Relaxed structures: P4/nmm ZrSiSe(001) on P42/nmc ZrO2(001)

1 cell of ZrSiSe(001) on 1 of ZrO2(001), with [010] along [100]; the film is strained by −0.4% and −0.4% in the plane and +0.6% along its normal. The learned potential PET-MAD placed the film on the substrate, for up to three pairs of terminations. DFT then relaxed up to 6 Å on each side of the interface, with the rest of the substrate held and the rest of the film rigid, and the same atoms of each slab alone.

The interface (14 O, 4 Se, 4 Si and 11 Zr atoms), relaxed in r2SCAN+rVV10:
33
Lattice="3.5958 0 0 0 3.5958 0 0 0 48" pbc="T T F"
O 1.779 0.008 6.989
Zr 1.781 1.804 7.936
O 3.58 1.808 8.874
O 1.781 0.009 9.606
Zr 3.577 0.001 10.576
O 3.589 1.799 11.581
O 1.796 0 12.186
Zr 1.798 1.798 13.196
O 0 1.798 14.237
O 1.798 0 14.755
Zr 0 0 15.796
O 0 1.798 16.837
O 1.798 0 17.356
Zr 1.798 1.798 18.397
O 3.593 1.796 19.421
O 1.792 3.594 19.987
Zr 3.594 3.593 21.006
O 3.545 1.795 22.005
O 1.73 3.593 22.644
Zr 1.722 1.795 23.62
O 3.52 1.791 24.59
Se 1.721 3.588 26.028
Zr 3.518 1.79 26.958
Si 1.718 1.789 29.134
Si 3.515 3.587 29.136
Zr 1.716 3.587 31.286
Se 3.514 1.789 32.33
Se 1.716 3.588 34.519
Zr 3.514 1.79 35.563
Si 1.714 1.789 37.718
Si 3.512 3.586 37.716
Zr 1.717 3.586 39.863
Se 3.516 1.789 41.001

The strained slab of P4/nmm ZrSiSe(001) alone (4 Se, 4 Si and 4 Zr atoms), relaxed in r2SCAN+rVV10:
12
Lattice="3.5958 0 0 0 3.5958 0 0 0 28.8" pbc="T T F"
Se 1.692 3.578 6.834
Zr 3.49 1.78 7.955
Si 1.692 1.78 10.109
Si 3.49 3.578 10.109
Zr 1.693 3.578 12.264
Se 3.49 1.78 13.308
Se 1.692 3.578 15.498
Zr 3.49 1.78 16.541
Si 1.691 1.78 18.696
Si 3.489 3.576 18.695
Zr 1.694 3.577 20.842
Se 3.492 1.779 21.979
